Relaxed structures from a DFT study of interstitial H in amorphous In-Ga oxide (In:Ga = 1:5)

They can include metastable forms and reference structures, such as a clean host or a free molecule. Learned potentials proposed many of the starting structures, and made any amorphous part.

A periodic cell (Ga60HIn12O108, charge +1), relaxed in r2SCAN:
181
Lattice="12.9408 0 0 0 12.9408 0 0 0 12.9408" pbc="T T T"
In 12.345 8.153 0.047
O 9.58 12.231 0.131
Ga 6.183 5.343 0.202
O 5.907 8.579 0.248
Ga 10.026 1.148 0.39
O 5.785 2.003 0.436
O 2.889 2.234 0.383
Ga 7.693 8.277 0.425
Ga 5.095 10.345 0.416
O 8.272 1.688 0.454
H 9.998 8.111 0.549
O 8.498 9.896 0.638
In 2.739 0.209 0.798
O 7.576 4.266 0.806
O 6.524 11.595 0.888
O 1.149 8.477 0.993
O 0.184 3.35 1.118
O 12.938 6.134 1.06
Ga 5.63 0.248 1.159
O 11.666 0.558 1.188
O 10.473 2.761 1.346
Ga 9.409 4.24 1.304
O 10.62 8.199 1.302
O 11.764 10.805 1.417
O 1.364 11.827 1.449
Ga 1.969 3.368 1.517
Ga 1.97 6.788 1.528
O 2.824 5.021 1.59
Ga 7.073 2.571 1.756
O 8.047 7.097 1.774
O 5.577 5.951 1.883
In 2.262 9.988 1.853
Ga 12.078 2.176 2.15
In 9.874 10.236 2.148
O 10.39 5.533 2.17
O 4.433 10.436 2.215
Ga 12.688 12.337 2.262
O 4.192 0.17 2.368
O 6.856 0.865 2.594
Ga 4.329 4.843 2.72
O 3.109 8.022 2.693
O 0.603 1.119 2.79
Ga 12.212 5.877 2.833
Ga 9.672 7.194 2.886
O 8.365 3.235 3.014
O 5.298 3.259 2.993
Ga 6.744 6.836 3.11
O 2.074 3.194 3.366
O 1.171 6.482 3.36
O 9.63 11.913 3.401
Ga 4.44 9.03 3.527
O 9.188 8.935 3.629
Ga 7.91 12.691 3.583
O 6.153 8.454 3.73
O 1.263 9.702 3.744
Ga 4.874 11.912 3.687
O 11.385 7.291 3.793
O 11.229 2.179 3.944
O 6.709 11.373 3.957
O 12.645 4.548 4.116
O 12.379 11.836 4.056
O 8.533 6.28 4.208
Ga 1.575 1.595 4.312
Ga 9.45 2.303 4.264
Ga 1.626 4.811 4.319
O 3.464 5.253 4.305
Ga 1.816 8.009 4.328
Ga 4.782 2.187 4.446
In 7.377 4.27 4.589
O 6.048 5.802 4.558
O 4.099 10.515 4.642
In 7.557 9.654 4.832
Ga 1 11.185 4.847
O 1.998 12.784 4.915
O 4.833 0.394 4.95
O 8.508 0.881 4.978
Ga 10.757 11.506 4.966
Ga 12.103 3.18 5.256
O 3.47 8.169 5.285
Ga 11.792 8.183 5.336
O 3.185 2.199 5.5
O 6.149 2.867 5.535
O 9.134 3.64 5.491
In 4.433 6.38 5.693
O 0.678 2.313 5.794
O 0.535 7.551 5.824
O 11.597 9.97 5.781
Ga 8.87 6.826 5.916
O 9.038 10.852 5.887
Ga 3.311 0.32 6.177
O 1.58 4.867 6.244
O 7.573 8.04 6.316
O 1.74 10.436 6.316
Ga 3.72 9.946 6.367
O 10.676 12.808 6.386
Ga 8.737 12.594 6.528
O 10.405 7.715 6.592
O 6.9 12.845 6.684
Ga 6.79 1.755 6.807
O 11.328 3.369 6.894
O 5.799 9.917 6.876
Ga 2.058 3.067 7.027
O 3.932 11.788 7.127
Ga 0.694 6.209 7.153
O 9.078 5.606 7.305
Ga 9.515 3.746 7.352
Ga 5.699 11.706 7.503
In 10.354 9.706 7.565
O 4.466 6.476 7.698
O 8.093 2.656 7.83
O 2.607 1.154 7.868
O 3.705 3.543 7.927
Ga 6.974 8.861 7.861
O 3.164 9.08 7.954
Ga 1.523 9.935 8.028
O 5.769 1.82 8.331
O 12.052 6.098 8.265
Ga 10.857 12.826 8.251
Ga 10.251 6.574 8.403
O 8.386 9.918 8.393
O 8.979 12.782 8.45
Ga 12.071 3.057 8.612
O 0.942 3.396 8.593
O 12.919 9.151 8.593
Ga 4.526 4.917 8.742
O 1.626 6.75 8.66
Ga 3.326 7.465 8.927
O 11.12 11.143 8.893
O 11.848 1.189 9.007
Ga 4.087 1.916 9.04
O 10.419 3.734 9.172
O 6.353 4.695 9.153
O 1.405 11.366 9.24
O 6.245 11.633 9.222
Ga 2.175 0.05 9.41
Ga 6.941 2.901 9.381
O 6.586 7.808 9.353
O 10.446 8.255 9.358
Ga 8.06 11.496 9.435
In 12.887 7.4 9.759
O 3.966 0.145 9.858
O 9.05 6.001 9.892
Ga 7.194 6.124 9.969
O 3.879 5.928 10.113
In 12.66 10.558 10.237
Ga 1.476 3.094 10.426
O 3.341 2.869 10.505
O 3.576 8.488 10.487
O 1.231 1.144 10.593
O 5.764 2.252 10.838
O 8.191 2.858 10.758
Ga 9.697 9.145 10.842
Ga 12.292 1.108 10.884
O 12.489 3.128 10.884
Ga 9.992 3.152 10.87
Ga 5.305 12.239 10.87
O 8.585 10.589 10.956
In 5.535 8.459 11.098
O 0.734 8.749 11.248
O 7.142 12.808 11.383
Ga 9.937 6.21 11.481
O 11.786 6.6 11.454
O 5.601 10.507 11.508
O 12.312 12.243 11.475
O 10.569 1.535 11.569
O 1.585 4.603 11.6
O 6.65 6.458 11.723
Ga 3.222 5.444 11.767
O 11.225 9.759 11.767
Ga 7.212 1.671 11.89
O 9.109 7.783 12.047
Ga 2.461 8.63 11.992
Ga 4.398 2.636 12.117
O 10.187 4.547 12.258
O 4.661 4.476 12.494
In 12.561 4.638 12.478
Ga 7.924 11.461 12.572
O 4.425 12.78 12.571
O 2.827 6.952 12.729
Ga 11.223 11.476 12.723
O 3.231 10.017 12.891

A periodic cell (Ga60HIn12O108, charge +1), relaxed in HSE06:
181
Lattice="12.9408 0 0 0 12.9408 0 0 0 12.9408" pbc="T T T"
In 12.365 8.133 0.034
O 9.598 12.238 0.1
Ga 6.196 5.336 0.212
O 5.936 8.59 0.211
Ga 10.047 1.15 0.374
O 8.291 1.675 0.428
O 2.9 2.227 0.42
Ga 7.715 8.29 0.423
Ga 5.093 10.338 0.404
O 5.8 1.998 0.457
H 10.017 8.117 0.53
O 8.529 9.903 0.633
In 2.773 0.206 0.825
O 7.602 4.259 0.797
O 6.529 11.574 0.862
O 1.138 8.469 1.013
O 0.187 3.352 1.133
O -0.001 6.124 1.054
Ga 5.655 0.233 1.159
O 11.664 0.571 1.202
Ga 9.437 4.267 1.247
O 10.462 2.768 1.339
O 10.641 8.2 1.275
O 11.769 10.827 1.402
Ga 1.969 3.364 1.541
Ga 1.974 6.789 1.534
O 1.389 11.847 1.477
O 2.822 5.017 1.613
Ga 7.138 2.537 1.728
O 8.051 7.108 1.767
In 2.26 9.984 1.84
O 5.607 5.92 1.909
In 9.905 10.227 2.136
Ga 12.063 2.186 2.158
O 10.394 5.54 2.158
O 4.429 10.423 2.201
Ga 12.694 12.348 2.263
O 4.227 0.148 2.37
O 6.901 0.837 2.563
Ga 4.326 4.844 2.738
O 3.114 8.021 2.695
O 0.571 1.13 2.823
Ga 12.214 5.886 2.827
Ga 9.673 7.19 2.877
O 8.336 3.219 3.033
O 5.279 3.27 3.06
Ga 6.767 6.83 3.127
O 2.066 3.194 3.389
O 1.173 6.487 3.359
O 9.635 11.88 3.4
Ga 4.447 9.036 3.513
O 9.198 8.938 3.6
Ga 7.929 12.675 3.581
O 6.157 8.45 3.724
O 1.294 9.712 3.74
Ga 4.884 11.916 3.707
O 11.38 7.291 3.787
O 11.202 2.223 3.945
O 6.715 11.373 3.967
O 12.385 11.812 4.049
O 12.646 4.565 4.115
O 8.524 6.294 4.192
Ga 1.547 1.601 4.337
Ga 9.428 2.319 4.282
Ga 1.626 4.821 4.325
O 3.461 5.272 4.319
Ga 1.823 8.015 4.319
Ga 4.751 2.197 4.491
In 7.305 4.225 4.57
O 6.064 5.817 4.595
O 4.114 10.509 4.64
In 7.58 9.647 4.794
Ga 1.013 11.185 4.842
O 1.978 12.795 4.934
O 4.801 0.401 4.958
O 8.524 0.862 4.968
Ga 10.76 11.5 4.962
Ga 12.095 3.203 5.25
O 3.469 8.171 5.285
Ga 11.778 8.175 5.335
O 3.156 2.2 5.531
O 9.063 3.644 5.503
O 6.121 2.853 5.581
In 4.437 6.4 5.689
O 0.653 2.325 5.808
O 0.526 7.552 5.812
O 11.565 9.955 5.778
Ga 8.846 6.817 5.907
O 9.021 10.85 5.878
Ga 3.291 0.316 6.193
O 1.558 4.866 6.248
O 7.576 8.062 6.301
O 1.739 10.437 6.317
Ga 3.723 9.943 6.367
O 10.67 12.791 6.378
Ga 8.728 12.588 6.518
O 10.384 7.714 6.581
O 6.892 12.858 6.701
Ga 6.777 1.76 6.853
O 11.296 3.377 6.876
O 5.771 9.913 6.908
Ga 2.048 3.075 7.036
Ga 0.691 6.224 7.146
O 3.931 11.786 7.123
O 9.078 5.618 7.304
Ga 9.49 3.759 7.35
In 10.32 9.71 7.546
Ga 5.694 11.704 7.509
O 4.456 6.465 7.689
O 2.608 1.145 7.885
O 8.084 2.664 7.855
Ga 6.967 8.86 7.851
O 3.683 3.541 7.957
O 3.159 9.073 7.952
Ga 1.532 9.94 8.031
Ga 10.857 12.812 8.235
O 12.052 6.13 8.255
O 5.76 1.844 8.37
Ga 10.253 6.598 8.384
O 8.37 9.923 8.381
O 8.985 12.763 8.436
Ga 12.056 3.039 8.577
O 0.921 3.381 8.595
O 0.003 9.15 8.617
Ga 4.528 4.917 8.738
O 1.623 6.751 8.652
Ga 3.323 7.456 8.92
O 11.131 11.129 8.86
O 11.83 1.185 8.995
Ga 4.072 1.918 9.06
O 10.428 3.729 9.167
O 6.352 4.71 9.161
O 1.407 11.363 9.245
O 6.247 11.656 9.223
O 10.426 8.271 9.341
Ga 2.177 0.043 9.419
Ga 6.935 2.924 9.403
O 6.593 7.811 9.351
Ga 8.055 11.491 9.425
In 12.903 7.399 9.756
O 3.962 0.146 9.875
O 9.057 6.012 9.884
Ga 7.202 6.132 9.977
O 3.862 5.912 10.104
In 12.656 10.558 10.22
Ga 1.469 3.088 10.425
O 3.332 2.849 10.534
O 3.592 8.459 10.486
O 1.22 1.142 10.577
O 8.202 2.851 10.757
Ga 9.704 9.15 10.836
Ga 12.292 1.109 10.868
O 5.77 2.283 10.869
O 12.498 3.124 10.908
Ga 10.001 3.154 10.861
O 8.582 10.587 10.946
Ga 5.301 12.238 10.877
In 5.546 8.47 11.081
O 0.741 8.733 11.255
O 11.8 6.603 11.441
O 7.133 12.807 11.389
Ga 9.957 6.222 11.46
O 5.563 10.503 11.489
O 12.306 12.241 11.453
O 10.58 1.544 11.559
O 1.589 4.598 11.596
O 6.654 6.445 11.726
O 11.238 9.761 11.747
Ga 3.224 5.44 11.764
Ga 7.216 1.667 11.881
O 9.121 7.787 12.037
Ga 2.471 8.616 11.98
Ga 4.402 2.644 12.143
O 10.197 4.562 12.243
O 4.659 4.484 12.512
In 12.588 4.627 12.48
Ga 7.942 11.466 12.566
O 4.432 12.777 12.584
O 2.813 6.942 12.73
Ga 11.23 11.468 12.703
O 3.226 9.996 12.89

A periodic cell (Ga60HIn12O108, charge -1), relaxed in r2SCAN:
181
Lattice="12.9408 0 0 0 12.9408 0 0 0 12.9408" pbc="T T T"
O 9.595 12.319 0.129
Ga 6.172 5.315 0.218
H 9.122 6.079 0.214
In 12.17 8.194 0.165
O 6.027 8.602 0.26
Ga 10.061 1.207 0.367
O 8.293 1.705 0.406
O 2.858 2.253 0.414
Ga 7.877 8.37 0.431
Ga 5.132 10.283 0.438
O 5.814 2.048 0.453
O 8.498 10.048 0.718
In 2.725 0.228 0.799
O 7.595 4.257 0.809
O 6.457 11.633 0.835
O 1.094 8.486 0.954
Ga 5.617 0.294 1.139
O 0.163 3.363 1.104
Ga 9.507 4.385 1.052
O 0.001 6.117 1.089
O 11.683 0.618 1.192
O 10.404 2.791 1.406
O 10.531 8.225 1.393
O 11.79 10.846 1.37
Ga 1.94 3.389 1.539
Ga 1.897 6.787 1.513
O 1.385 11.836 1.477
O 2.789 5.043 1.615
Ga 7.171 2.564 1.735
O 8.016 7.196 1.84
In 2.24 9.968 1.843
O 5.569 5.944 1.895
Ga 12.054 2.219 2.159
O 10.407 5.481 2.249
In 9.962 10.133 2.178
O 4.446 10.423 2.227
Ga 12.685 12.365 2.236
O 4.195 0.152 2.348
O 6.895 0.835 2.549
Ga 4.305 4.851 2.735
O 3.082 8.041 2.695
O 0.611 1.149 2.783
Ga 9.704 7.213 2.838
Ga 12.194 5.861 2.854
O 5.214 3.253 2.994
O 8.283 3.186 3.1
Ga 6.727 6.861 3.119
O 2.074 3.217 3.389
O 1.157 6.496 3.385
O 9.653 11.86 3.402
Ga 4.416 9.043 3.549
Ga 7.944 12.662 3.548
O 9.216 8.924 3.737
Ga 4.896 11.916 3.676
O 6.109 8.44 3.821
O 1.254 9.703 3.752
O 11.391 7.247 3.852
O 11.234 2.165 3.956
O 6.724 11.367 3.963
O 12.389 11.85 4.033
O 12.663 4.528 4.122
Ga 9.448 2.308 4.25
O 8.544 6.278 4.243
Ga 1.578 1.606 4.307
Ga 1.623 4.836 4.345
O 3.451 5.298 4.327
Ga 1.806 8.01 4.341
Ga 4.789 2.22 4.461
In 7.425 4.318 4.622
O 6.037 5.798 4.555
O 4.1 10.543 4.657
Ga 0.997 11.196 4.84
O 4.837 0.413 4.932
In 7.573 9.644 4.854
O 2.006 12.794 4.911
O 8.534 0.853 4.954
Ga 10.768 11.493 4.957
Ga 12.114 3.168 5.258
O 3.462 8.196 5.294
Ga 11.805 8.186 5.344
O 3.195 2.213 5.516
O 6.166 2.892 5.543
O 9.179 3.637 5.506
In 4.456 6.422 5.697
O 0.693 2.307 5.798
O 11.637 9.987 5.774
Ga 8.931 6.851 5.933
O 0.553 7.563 5.866
O 9.049 10.845 5.935
Ga 3.325 0.326 6.168
O 1.57 4.884 6.274
O 1.744 10.464 6.32
O 7.612 8.046 6.363
Ga 3.716 9.964 6.382
O 10.705 12.811 6.359
Ga 8.754 12.607 6.503
O 10.448 7.729 6.592
O 6.91 12.857 6.679
Ga 6.801 1.768 6.804
O 11.372 3.38 6.897
O 5.826 9.923 6.907
Ga 2.082 3.075 7.021
O 3.952 11.796 7.123
Ga 0.683 6.222 7.208
O 9.103 5.619 7.348
Ga 9.552 3.75 7.351
Ga 5.718 11.716 7.51
In 10.393 9.679 7.573
O 4.431 6.485 7.704
O 8.104 2.675 7.815
O 2.626 1.149 7.858
O 3.733 3.539 7.937
Ga 7.011 8.873 7.9
O 3.15 9.082 7.963
Ga 1.494 9.91 8.015
Ga 10.885 12.821 8.218
O 5.792 1.819 8.337
O 12.043 6.079 8.333
O 9.004 12.826 8.414
O 8.429 9.911 8.485
Ga 12.115 3.049 8.617
O 0.987 3.392 8.578
Ga 10.228 6.5 8.552
O 12.882 9.155 8.576
Ga 4.546 4.928 8.742
O 1.585 6.798 8.716
O 11.126 11.149 8.891
O 11.896 1.167 8.969
Ga 4.107 1.915 9.046
Ga 3.307 7.465 8.963
O 10.44 3.71 9.132
O 6.379 4.723 9.117
O 1.408 11.355 9.22
O 6.272 11.658 9.224
O 10.452 8.245 9.34
Ga 2.2 0.029 9.385
Ga 6.956 2.932 9.365
O 6.588 7.794 9.354
Ga 8.085 11.566 9.425
O 3.995 0.123 9.81
In 12.806 7.435 9.819
O 9.076 5.932 10.028
Ga 7.227 6.128 9.999
O 3.836 5.892 10.109
In 12.671 10.56 10.251
Ga 1.497 3.073 10.417
O 3.343 2.834 10.518
O 3.607 8.462 10.521
O 1.266 1.103 10.583
O 8.22 2.854 10.724
Ga 9.64 9.239 10.745
O 5.771 2.329 10.833
Ga 10.03 3.123 10.821
O 12.538 3.086 10.803
Ga 12.325 1.083 10.854
Ga 5.303 12.245 10.883
O 8.672 10.788 10.964
In 5.582 8.424 11.144
O 0.722 8.793 11.235
O 7.101 12.857 11.397
O 10.601 1.504 11.524
O 11.674 6.685 11.542
O 5.541 10.508 11.502
O 12.33 12.239 11.487
O 1.577 4.594 11.594
Ga 9.788 6.291 11.743
O 6.51 6.387 11.686
O 11.183 9.783 11.728
Ga 3.221 5.432 11.786
O 8.777 7.987 11.753
Ga 7.206 1.717 11.872
Ga 2.431 8.628 11.992
Ga 4.386 2.589 12.143
O 10.402 4.387 12.163
In 12.559 4.66 12.441
O 4.392 0.049 12.497
O 4.621 4.444 12.541
Ga 7.945 11.545 12.599
O 2.796 6.947 12.731
Ga 11.17 11.471 12.685
O 3.244 9.994 12.911

A periodic cell (Ga60HIn12O108, charge -1), relaxed in HSE06:
181
Lattice="12.9408 0 0 0 12.9408 0 0 0 12.9408" pbc="T T T"
O 9.613 12.319 0.097
Ga 6.186 5.315 0.227
H 9.127 6.079 0.195
In 12.184 8.175 0.153
O 6.043 8.613 0.232
Ga 10.079 1.206 0.35
O 8.313 1.698 0.38
O 2.876 2.242 0.446
Ga 7.884 8.375 0.424
Ga 5.127 10.28 0.426
O 5.828 2.037 0.468
O 8.529 10.044 0.705
In 2.767 0.222 0.827
O 7.615 4.25 0.798
O 6.472 11.608 0.815
Ga 9.523 4.397 1.028
O 1.081 8.477 0.974
Ga 5.649 0.275 1.138
O 0.172 3.353 1.114
O 0.001 6.101 1.087
O 11.68 0.622 1.205
O 10.403 2.797 1.389
O 10.567 8.225 1.395
O 11.798 10.865 1.366
Ga 1.89 6.783 1.516
O 1.411 11.854 1.504
Ga 1.944 3.381 1.558
O 2.786 5.038 1.634
Ga 7.222 2.54 1.708
O 8.02 7.203 1.83
In 2.236 9.962 1.832
O 5.596 5.92 1.918
Ga 12.041 2.223 2.164
O 10.409 5.486 2.238
In 9.985 10.124 2.16
O 4.439 10.415 2.213
Ga 12.694 12.373 2.243
O 4.237 0.138 2.353
O 6.948 0.81 2.515
Ga 4.301 4.858 2.75
O 3.083 8.042 2.697
O 0.58 1.156 2.816
Ga 9.707 7.212 2.823
Ga 12.191 5.867 2.852
O 5.186 3.264 3.047
O 8.258 3.175 3.115
Ga 6.751 6.856 3.134
O 2.062 3.216 3.407
O 1.154 6.504 3.385
O 9.661 11.829 3.397
Ga 4.421 9.047 3.535
Ga 7.965 12.647 3.543
O 9.218 8.924 3.707
O 1.283 9.714 3.75
Ga 4.905 11.92 3.696
O 6.114 8.442 3.805
O 11.378 7.237 3.86
O 11.209 2.205 3.956
O 6.729 11.372 3.971
O 12.398 11.829 4.034
O 12.663 4.541 4.122
O 8.523 6.282 4.229
Ga 1.555 1.613 4.329
Ga 9.428 2.321 4.27
Ga 1.619 4.844 4.348
O 3.443 5.315 4.336
Ga 1.812 8.017 4.332
Ga 4.764 2.23 4.498
In 7.374 4.294 4.614
O 6.041 5.813 4.589
O 4.112 10.536 4.654
In 7.591 9.639 4.814
Ga 1.015 11.199 4.837
O 4.811 0.421 4.942
O 8.55 0.835 4.943
O 1.992 12.807 4.928
Ga 10.771 11.486 4.951
Ga 12.107 3.187 5.254
O 3.461 8.197 5.292
Ga 11.788 8.174 5.352
O 3.174 2.217 5.542
O 9.123 3.64 5.519
O 6.151 2.882 5.574
In 4.448 6.434 5.697
O 0.674 2.321 5.809
O 11.599 9.969 5.774
Ga 8.903 6.846 5.922
O 0.541 7.565 5.857
O 9.03 10.847 5.917
Ga 3.31 0.328 6.182
O 1.552 4.888 6.277
O 7.604 8.067 6.343
O 1.744 10.465 6.322
Ga 3.723 9.961 6.384
O 10.698 12.793 6.352
Ga 8.744 12.601 6.493
O 10.418 7.728 6.591
O 6.903 12.873 6.695
Ga 6.79 1.777 6.845
O 11.347 3.387 6.884
O 5.788 9.921 6.934
Ga 2.075 3.087 7.028
O 3.95 11.798 7.12
Ga 0.678 6.236 7.203
O 9.098 5.632 7.344
Ga 9.534 3.764 7.356
Ga 5.712 11.717 7.514
In 10.347 9.69 7.554
O 4.424 6.476 7.699
O 8.095 2.687 7.837
O 2.632 1.143 7.874
Ga 6.993 8.873 7.885
O 3.715 3.543 7.962
O 3.145 9.073 7.96
Ga 1.504 9.916 8.018
Ga 10.884 12.807 8.204
O 12.039 6.116 8.324
O 5.782 1.848 8.37
O 8.397 9.93 8.446
O 9.009 12.809 8.4
Ga 10.227 6.539 8.526
Ga 12.104 3.031 8.592
O 0.971 3.38 8.578
O 12.91 9.151 8.602
Ga 4.549 4.93 8.744
O 1.584 6.793 8.711
O 11.137 11.135 8.86
O 11.882 1.16 8.957
Ga 3.303 7.457 8.956
Ga 4.094 1.919 9.063
O 10.446 3.701 9.126
O 6.378 4.738 9.131
O 1.413 11.353 9.225
O 6.272 11.684 9.224
O 10.427 8.277 9.32
Ga 2.206 0.022 9.393
Ga 6.953 2.955 9.387
O 6.595 7.802 9.354
Ga 8.079 11.559 9.411
O 3.993 0.129 9.832
In 12.824 7.434 9.82
O 9.085 5.952 10.014
Ga 7.236 6.141 10.007
O 3.822 5.88 10.105
In 12.669 10.556 10.236
Ga 1.493 3.066 10.414
O 3.339 2.823 10.543
O 3.617 8.436 10.52
O 1.261 1.102 10.566
O 8.232 2.847 10.723
Ga 12.328 1.081 10.836
Ga 10.041 3.123 10.814
O 12.545 3.076 10.813
Ga 9.656 9.241 10.758
O 5.78 2.356 10.862
O 8.663 10.774 10.945
Ga 5.303 12.241 10.89
In 5.586 8.431 11.131
O 0.727 8.783 11.242
O 7.097 12.852 11.404
O 10.614 1.509 11.516
O 11.686 6.698 11.529
O 5.51 10.5 11.486
O 12.332 12.235 11.464
O 1.577 4.585 11.594
Ga 9.807 6.294 11.723
O 6.515 6.386 11.69
O 11.198 9.788 11.722
Ga 3.217 5.429 11.783
O 8.798 7.986 11.757
Ga 7.213 1.71 11.863
Ga 2.438 8.615 11.981
O 10.426 4.394 12.149
Ga 4.396 2.608 12.166
In 12.575 4.636 12.449
O 4.405 0.018 12.521
O 4.621 4.458 12.555
Ga 7.964 11.541 12.589
O 2.775 6.936 12.73
Ga 11.19 11.472 12.677
O 3.237 9.971 12.911

A periodic cell (Ga60HIn12O108, charge +1), relaxed in r2SCAN:
181
Lattice="12.9408 0 0 0 12.9408 0 0 0 12.9408" pbc="T T T"
Ga 6.04 5.402 0.144
O 9.556 12.352 0.129
In 12.167 8.112 0.211
O 6.03 8.615 0.247
Ga 10.055 1.215 0.37
O 5.772 1.952 0.395
O 8.363 2.042 0.401
O 2.919 2.226 0.415
Ga 7.859 8.366 0.437
Ga 5.072 10.327 0.402
O 8.611 9.993 0.647
In 2.745 0.224 0.906
O 7.325 4.326 0.9
O 6.521 11.526 0.902
Ga 5.64 0.185 1.127
O 0.269 3.322 1.104
Ga 9.179 3.99 1.124
O 1.061 8.284 1.115
O 11.683 0.569 1.203
O 12.458 6.018 1.168
O 10.589 2.819 1.28
H 10.81 5.669 1.428
O 11.792 10.811 1.401
Ga 2.026 3.376 1.546
O 10.558 8.171 1.498
O 1.375 11.808 1.479
Ga 2.242 6.855 1.562
O 2.83 5.048 1.665
Ga 6.886 2.61 1.822
O 5.369 6.095 1.765
O 7.976 7.182 1.82
In 2.178 9.927 1.802
O 10.049 5.447 2.012
Ga 12.136 2.181 2.136
In 9.974 10.083 2.212
O 4.367 10.49 2.191
Ga 12.687 12.33 2.259
O 4.254 0.24 2.415
O 6.955 0.813 2.462
O 3.176 8.05 2.71
O 0.665 1.115 2.781
Ga 4.375 4.88 2.783
O 5.267 3.234 2.94
Ga 6.56 6.956 2.928
Ga 9.63 7.199 2.885
O 8.352 3.196 2.961
Ga 12.434 5.979 3.021
O 2.168 3.181 3.396
O 1.283 6.487 3.404
O 9.671 11.825 3.39
Ga 4.417 9.169 3.534
Ga 7.966 12.637 3.509
Ga 4.904 12.006 3.738
O 6.067 8.466 3.833
O 9.176 8.892 3.774
O 1.293 9.704 3.764
O 11.258 2.188 3.907
O 11.335 7.143 3.926
O 6.712 11.386 3.959
O 12.74 4.513 4.127
O 12.411 11.844 4.064
Ga 9.466 2.272 4.2
Ga 1.601 1.591 4.322
O 6.04 5.774 4.308
O 8.644 6.219 4.267
Ga 1.72 4.771 4.398
O 3.533 5.256 4.395
Ga 1.826 8.038 4.405
Ga 4.776 2.271 4.495
In 7.522 4.372 4.538
O 4.097 10.618 4.672
Ga 1.04 11.213 4.848
O 8.543 0.839 4.897
In 7.545 9.669 4.882
O 2.057 12.801 4.927
O 4.879 0.48 5.005
Ga 10.774 11.491 4.968
Ga 12.116 3.158 5.25
O 3.486 8.245 5.297
Ga 11.777 8.171 5.383
O 6.211 2.969 5.478
O 9.191 3.582 5.458
O 3.199 2.238 5.554
In 4.61 6.534 5.608
O 0.69 2.295 5.796
O 0.537 7.544 5.845
O 11.612 9.962 5.785
Ga 8.909 6.865 5.926
O 9.047 10.857 5.925
Ga 3.336 0.362 6.224
O 1.568 4.85 6.297
O 7.521 7.99 6.328
O 1.746 10.482 6.345
Ga 3.729 10.017 6.396
O 10.701 12.819 6.366
Ga 8.759 12.62 6.5
Ga 6.781 1.797 6.747
O 10.408 7.745 6.659
O 6.929 12.887 6.665
O 11.351 3.381 6.88
O 5.848 9.969 6.881
Ga 2.052 3.06 7.069
Ga 0.696 6.204 7.2
O 3.974 11.829 7.162
Ga 9.528 3.743 7.32
O 9.109 5.599 7.283
Ga 5.747 11.761 7.526
O 4.464 6.496 7.619
In 10.396 9.715 7.606
O 8.094 2.66 7.784
O 2.602 1.155 7.903
Ga 6.986 8.865 7.869
O 3.695 3.527 7.959
O 3.173 9.112 7.954
Ga 1.518 9.949 8.055
Ga 10.88 12.829 8.232
O 5.752 1.823 8.278
O 12.054 6.098 8.298
Ga 10.248 6.563 8.427
O 8.415 9.888 8.427
O 9.006 12.787 8.428
Ga 12.063 3.056 8.598
O 0.926 3.401 8.614
O 12.921 9.163 8.63
Ga 4.541 4.938 8.655
O 1.611 6.8 8.685
Ga 3.336 7.473 8.884
O 11.146 11.161 8.91
O 11.858 1.194 8.993
Ga 4.102 1.932 9.087
O 10.412 3.731 9.142
O 6.359 4.703 9.061
O 6.298 11.713 9.246
Ga 6.925 2.904 9.319
O 6.564 7.808 9.327
O 1.419 11.361 9.293
O 10.474 8.248 9.4
Ga 8.108 11.492 9.409
Ga 2.176 0.056 9.45
In 12.845 7.408 9.815
O 3.969 0.166 9.908
O 9.036 5.985 9.872
Ga 7.182 6.122 9.914
O 3.858 5.911 10.036
In 12.661 10.552 10.295
Ga 1.431 3.094 10.446
O 3.284 2.864 10.531
O 3.612 8.464 10.454
O 1.201 1.144 10.608
O 8.156 2.863 10.691
O 5.725 2.295 10.802
Ga 9.953 3.157 10.825
Ga 12.265 1.097 10.879
O 12.457 3.124 10.905
Ga 9.683 9.167 10.86
Ga 5.305 12.239 10.904
O 8.607 10.66 10.97
In 5.568 8.43 11.123
O 0.694 8.731 11.316
O 10.536 1.543 11.522
Ga 9.879 6.235 11.494
O 11.735 6.574 11.506
O 5.544 10.491 11.482
O 12.268 12.248 11.497
O 7.083 12.874 11.511
O 1.517 4.642 11.586
O 6.534 6.422 11.631
Ga 3.173 5.433 11.673
O 11.198 9.767 11.8
Ga 7.191 1.754 11.901
O 8.972 7.793 11.932
Ga 2.456 8.588 11.898
Ga 4.365 2.638 12.106
O 10.042 4.531 12.222
O 4.558 4.469 12.477
In 12.503 4.585 12.508
Ga 7.941 11.499 12.606
O 4.378 12.661 12.641
O 2.88 6.943 12.694
Ga 11.159 11.487 12.745
O 3.201 9.9 12.9
